Relaxed structures from a DFT study of atomic F adsorbed on α-cristobalite SiO2(101) with 4.9 Cl per nm²

They can include metastable forms and reference structures, such as a clean host or a free molecule. Learned potentials proposed many of the starting structures, and made any amorphous part.

A slab (Cl8FH8O56Si32, net moment 1 μB), relaxed in r2SCAN+rVV10 with the first 40 atoms held:
105
Lattice="12.8567 0 0 -2.0524 12.6918 0 0 0 26" pbc="T T F"
H 7.08 2.814 5
H 3.353 5.987 5
H -0.375 9.16 5
H 8.755 12.333 5
H 1.73 0.184 5.474
H 10.859 3.357 5.474
H 7.132 6.53 5.474
H 3.405 9.703 5.474
O 5.86 1.102 6.332
O 2.133 4.275 6.332
O 11.262 7.448 6.332
O 7.535 10.621 6.332
Si 6.589 2.542 6.355
Si 2.862 5.715 6.355
Si -0.866 8.888 6.355
Si 8.264 12.061 6.355
Si 2.254 0.294 6.843
O 9.267 0.518 6.773
Si 11.383 3.467 6.843
O 5.539 3.691 6.773
Si 7.656 6.64 6.843
O 1.812 6.864 6.773
Si 3.929 9.813 6.843
O 10.941 10.037 6.773
O 0 2.816 6.898
O 9.129 5.989 6.898
O 5.402 9.162 6.898
O 1.675 12.335 6.898
Si 5.232 0.017 7.345
O 2.383 1.84 7.29
Si 1.505 3.19 7.345
O 11.512 5.013 7.29
Si 10.634 6.363 7.345
O 7.785 8.186 7.29
Si 6.907 9.536 7.345
O 4.058 11.358 7.29
O 7.806 2.577 7.414
O 4.078 5.75 7.414
O 0.351 8.923 7.414
O 9.48 12.096 7.414
Si 9.107 1.731 7.826
Si 5.374 4.895 7.834
Si 1.648 8.065 7.844
Si 10.777 11.235 7.848
O 10.415 2.665 7.861
O 6.684 5.84 7.865
O 2.951 9.019 7.864
O -0.777 12.194 7.863
O 5.257 0.639 8.839
O 10.694 6.988 8.834
O 6.943 10.136 8.84
O 1.542 3.766 8.863
O 8.866 1.157 9.33
O 5.154 4.292 9.308
O 1.445 7.457 9.323
O 10.584 10.617 9.319
F 8.203 12.167 10.167
O 9.521 5.202 10.309
Si 10.194 6.673 10.333
O 5.603 8.484 10.31
Si 6.42 9.88 10.344
Si 4.752 0.385 10.353
Si 1.123 3.543 10.409
O 1.915 11.665 10.379
O 0.437 2.091 10.566
O 9.663 2.63 10.714
O 7.33 3.809 10.688
Si 5.865 4.484 10.742
Si 9.74 0.888 10.798
O 3.753 1.572 10.8
O 0.064 4.694 10.82
O 3.555 6.94 10.821
Si 2.097 7.634 10.792
O 9.099 7.769 10.768
O -0.188 10.132 10.838
Si -1.68 10.762 10.813
O 5.413 11.058 10.785
Si 8.854 3.993 11.119
O 6.012 6.041 11.129
O 2.24 9.198 11.171
Si 5.052 7.33 11.283
Si 1.306 10.505 11.32
O -1.583 12.3 11.27
O 5.992 0.412 11.379
O 2.384 3.666 11.418
O 11.413 6.734 11.384
O 7.605 9.781 11.433
Si -0.134 1.045 11.662
O 11.127 1.079 11.664
O 4.98 3.721 11.834
Si 8.935 8.976 11.836
O 10.225 9.938 11.814
O 8.58 0.516 11.867
Si 3.669 2.79 11.865
Si -0.134 5.918 11.859
O 1.14 6.897 11.856
Si 5.233 12.262 11.851
Cl 9.066 4.225 13.11
Cl 5.044 7.933 13.212
Cl 1.273 11.119 13.246
Cl 0.404 1.527 13.544
Cl -0.374 5.244 13.743
Cl 8.757 8.227 13.702
Cl 4.937 11.561 13.719
Cl 3.61 2.125 13.765

A slab (Cl8FH8O56Si32, net moment 1 μB), relaxed in r2SCAN+rVV10 with the first 40 atoms held:
105
Lattice="12.8567 0 0 -2.0524 12.6918 0 0 0 26" pbc="T T F"
H 7.08 2.814 5
H 3.353 5.987 5
H -0.375 9.16 5
H 8.755 12.333 5
H 1.73 0.184 5.474
H 10.859 3.357 5.474
H 7.132 6.53 5.474
H 3.405 9.703 5.474
O 5.86 1.102 6.332
O 2.133 4.275 6.332
O 11.262 7.448 6.332
O 7.535 10.621 6.332
Si 6.589 2.542 6.355
Si 2.862 5.715 6.355
Si -0.866 8.888 6.355
Si 8.264 12.061 6.355
Si 2.254 0.294 6.843
O 9.267 0.518 6.773
Si 11.383 3.467 6.843
O 5.539 3.691 6.773
Si 7.656 6.64 6.843
O 1.812 6.864 6.773
Si 3.929 9.813 6.843
O 10.941 10.037 6.773
O 0 2.816 6.898
O 9.129 5.989 6.898
O 5.402 9.162 6.898
O 1.675 12.335 6.898
Si 5.232 0.017 7.345
O 2.383 1.84 7.29
Si 1.505 3.19 7.345
O 11.512 5.013 7.29
Si 10.634 6.363 7.345
O 7.785 8.186 7.29
Si 6.907 9.536 7.345
O 4.058 11.358 7.29
O 7.806 2.577 7.414
O 4.078 5.75 7.414
O 0.351 8.923 7.414
O 9.48 12.096 7.414
Si 5.376 4.895 7.84
Si 1.652 8.069 7.837
Si 10.777 11.238 7.847
Si 9.105 1.718 7.852
O 10.408 2.677 7.863
O 6.682 5.847 7.866
O 2.952 9.025 7.865
O -0.775 12.193 7.865
O 5.262 0.635 8.839
O 1.562 3.838 8.825
O 10.704 7.015 8.823
O 6.856 10.087 8.84
O 8.922 1.153 9.349
O 5.171 4.33 9.338
O 1.481 7.487 9.333
O 10.582 10.639 9.332
Si 4.761 0.409 10.356
Si 1.161 3.603 10.367
O 9.64 5.286 10.442
Si 10.328 6.733 10.36
O 1.887 11.711 10.414
O 0.514 2.138 10.484
Si 6.747 10.202 10.46
F 7.882 11.381 10.483
O 6.03 8.576 10.56
O 7.395 3.917 10.683
O 3.747 7.232 10.672
O 11.122 0.825 10.82
Si 9.589 1.308 10.818
O 3.775 1.614 10.779
Si 5.9 4.508 10.769
O 0.093 4.723 10.822
Si 2.199 7.712 10.762
Si -1.676 10.821 10.819
O 9.256 7.829 10.864
O -0.208 10.143 10.879
O 5.445 11.031 10.982
O 6.019 6.061 11.203
O 2.221 9.257 11.207
O -1.495 12.36 11.246
O 9.706 2.858 11.257
O 2.45 3.766 11.33
Si 8.849 4.198 11.322
O 11.626 6.883 11.31
O 6.012 0.441 11.371
Si 12.599 1.05 11.384
Si 5.187 7.421 11.367
Si 1.281 10.553 11.355
Si 3.673 2.836 11.83
Si 0.004 5.979 11.832
O 1.377 6.83 11.833
O 7.561 9.507 11.792
O 8.612 0.592 11.884
O 5.031 3.704 11.859
O 10.185 10.091 11.865
Si 5.255 12.336 11.912
Si 9.088 8.931 12.017
Cl 8.651 4.815 13.239
Cl 12.546 1.633 13.32
Cl 4.996 7.921 13.309
Cl 1.253 11.157 13.285
Cl 3.341 2.17 13.702
Cl -0.345 5.375 13.723
Cl 4.947 11.791 13.833
Cl 9.184 8.211 13.888

A slab (Cl8FH8O56Si32, net moment 1 μB), relaxed in r2SCAN+rVV10 with the first 40 atoms held:
105
Lattice="12.8567 0 0 -2.0524 12.6918 0 0 0 26" pbc="T T F"
H 7.08 2.814 5
H 3.353 5.987 5
H -0.375 9.16 5
H 8.755 12.333 5
H 1.73 0.184 5.474
H 10.859 3.357 5.474
H 7.132 6.53 5.474
H 3.405 9.703 5.474
O 5.86 1.102 6.332
O 2.133 4.275 6.332
O 11.262 7.448 6.332
O 7.535 10.621 6.332
Si 6.589 2.542 6.355
Si 2.862 5.715 6.355
Si -0.866 8.888 6.355
Si 8.264 12.061 6.355
Si 2.254 0.294 6.843
O 9.267 0.518 6.773
Si 11.383 3.467 6.843
O 5.539 3.691 6.773
Si 7.656 6.64 6.843
O 1.812 6.864 6.773
Si 3.929 9.813 6.843
O 10.941 10.037 6.773
O 0 2.816 6.898
O 9.129 5.989 6.898
O 5.402 9.162 6.898
O 1.675 12.335 6.898
Si 5.232 0.017 7.345
O 2.383 1.84 7.29
Si 1.505 3.19 7.345
O 11.512 5.013 7.29
Si 10.634 6.363 7.345
O 7.785 8.186 7.29
Si 6.907 9.536 7.345
O 4.058 11.358 7.29
O 7.806 2.577 7.414
O 4.078 5.75 7.414
O 0.351 8.923 7.414
O 9.48 12.096 7.414
Si 9.104 1.718 7.843
Si 5.376 4.891 7.843
Si 1.648 8.065 7.842
Si 10.778 11.237 7.843
O 10.407 2.674 7.865
O 6.678 5.849 7.865
O 2.953 9.018 7.865
O -0.775 12.193 7.865
O 5.264 0.648 8.835
O 1.538 3.82 8.833
O 10.671 6.996 8.833
O 6.939 10.154 8.839
O 8.912 1.111 9.324
O 5.183 4.288 9.324
O 1.437 7.467 9.323
O 10.583 10.632 9.325
Si 4.782 0.375 10.351
O 0.349 2.112 10.401
Si 1.07 3.555 10.355
O 9.484 5.284 10.394
Si 10.201 6.728 10.353
O 5.768 8.447 10.439
Si 6.472 9.896 10.359
O 2.022 11.618 10.381
O 3.611 6.987 10.716
O 11.068 0.61 10.776
Si 9.591 1.264 10.783
O 3.724 1.501 10.808
O 7.352 3.785 10.757
Si 5.868 4.418 10.784
O 0.02 4.694 10.802
Si 2.124 7.614 10.778
O 9.15 7.87 10.798
O -0.117 10.129 10.774
Si -1.593 10.784 10.784
O 5.418 11.036 10.794
O 9.739 2.816 11.198
O 6.011 5.977 11.198
O 2.275 9.163 11.21
O -1.448 12.337 11.197
Si 12.548 0.965 11.319
O 2.34 3.63 11.347
Si 8.827 4.137 11.312
Si 5.078 7.273 11.297
Si 1.363 10.484 11.315
O 6.045 0.444 11.357
O 11.461 6.802 11.357
O 7.736 9.983 11.359
O 8.647 0.492 11.836
Si 3.597 2.746 11.839
O 4.952 3.611 11.824
Si -0.126 5.926 11.84
O 1.202 6.836 11.837
Si 9.003 9.102 11.835
O 10.331 10.01 11.844
Si 5.268 12.271 11.828
Cl 12.455 1.565 13.247
Cl 8.726 4.741 13.238
Cl 5.001 7.99 13.244
Cl 1.277 11.11 13.235
F 4.084 6 13.274
Cl 3.296 2.102 13.723
Cl -0.42 5.265 13.719
Cl 8.694 8.434 13.713
Cl 4.99 11.588 13.708

A slab (Cl8FH8O56Si32, net moment 1 μB), relaxed in r2SCAN+rVV10 with the first 40 atoms held:
105
Lattice="12.8567 0 0 -2.0524 12.6918 0 0 0 26" pbc="T T F"
H 7.08 2.81 5
H 3.35 5.99 5
H -0.38 9.16 5
H 8.76 12.33 5
H 1.73 0.18 5.47
H 10.86 3.36 5.47
H 7.13 6.53 5.47
H 3.4 9.7 5.47
O 5.86 1.1 6.33
O 2.13 4.28 6.33
O 11.26 7.45 6.33
O 7.54 10.62 6.33
Si 6.59 2.54 6.36
Si 2.86 5.72 6.36
Si -0.87 8.89 6.36
Si 8.26 12.06 6.36
Si 2.25 0.29 6.84
O 9.27 0.52 6.77
Si 11.38 3.47 6.84
O 5.54 3.69 6.77
Si 7.66 6.64 6.84
O 1.81 6.86 6.77
Si 3.93 9.81 6.84
O 10.94 10.04 6.77
O 0 2.82 6.9
O 9.13 5.99 6.9
O 5.4 9.16 6.9
O 1.68 12.34 6.9
Si 5.23 0.02 7.34
O 2.38 1.84 7.29
Si 1.5 3.19 7.34
O 11.51 5.01 7.29
Si 10.63 6.36 7.34
O 7.78 8.19 7.29
Si 6.91 9.54 7.34
O 4.06 11.36 7.29
O 7.81 2.58 7.41
O 4.08 5.75 7.41
O 0.35 8.92 7.41
O 9.48 12.1 7.41
Si 9.105 1.719 7.841
Si 5.377 4.891 7.836
Si 1.65 8.06 7.845
Si 10.774 11.239 7.841
O 10.407 2.674 7.863
O 6.681 5.846 7.861
O 2.951 9.018 7.858
O -0.775 12.189 7.864
O 5.267 0.656 8.828
O 1.53 3.818 8.831
O 10.658 6.989 8.831
O 6.943 10.176 8.827
O 8.903 1.115 9.321
O 5.174 4.285 9.316
O 1.483 7.446 9.323
O 10.566 10.638 9.321
Si 4.752 0.43 10.34
Si 1.021 3.589 10.344
Si 10.136 6.749 10.338
Si 6.434 9.948 10.338
O 0.285 2.154 10.406
O 9.38 5.323 10.376
O 5.686 8.515 10.394
O 1.934 11.706 10.394
O 3.735 1.614 10.747
O 9.104 7.923 10.747
O 5.399 11.111 10.748
O 11.03 0.626 10.807
Si 9.56 1.293 10.787
O 7.296 3.776 10.809
Si 5.833 4.457 10.779
O -0.018 4.754 10.752
Si 2.106 7.654 10.809
O -0.154 10.148 10.792
Si -1.624 10.81 10.784
O 3.582 6.979 10.854
O 6.01 6.027 11.138
O 2.267 9.23 11.105
O 9.715 2.855 11.169
O -1.475 12.369 11.178
Si 12.516 0.991 11.327
Si 8.783 4.159 11.313
Si 5.083 7.328 11.285
Si 1.333 10.522 11.305
O 5.997 0.483 11.368
O 2.266 3.664 11.371
O 11.363 6.801 11.38
O 7.674 10.001 11.369
O 8.597 0.553 11.844
Si 3.555 2.807 11.825
O 4.863 3.753 11.849
Si -0.187 5.96 11.82
O 1.099 6.922 11.82
Si 8.96 9.13 11.814
O 10.276 10.055 11.838
Si 5.23 12.313 11.821
Cl 8.726 4.757 13.243
Cl 1.276 11.076 13.245
Cl 12.45 1.571 13.261
Cl 5.176 7.899 13.272
F 3.006 7.882 13.518
Cl 3.291 2.082 13.684
Cl -0.429 5.246 13.687
Cl 8.68 8.419 13.681
Cl 4.959 11.583 13.679
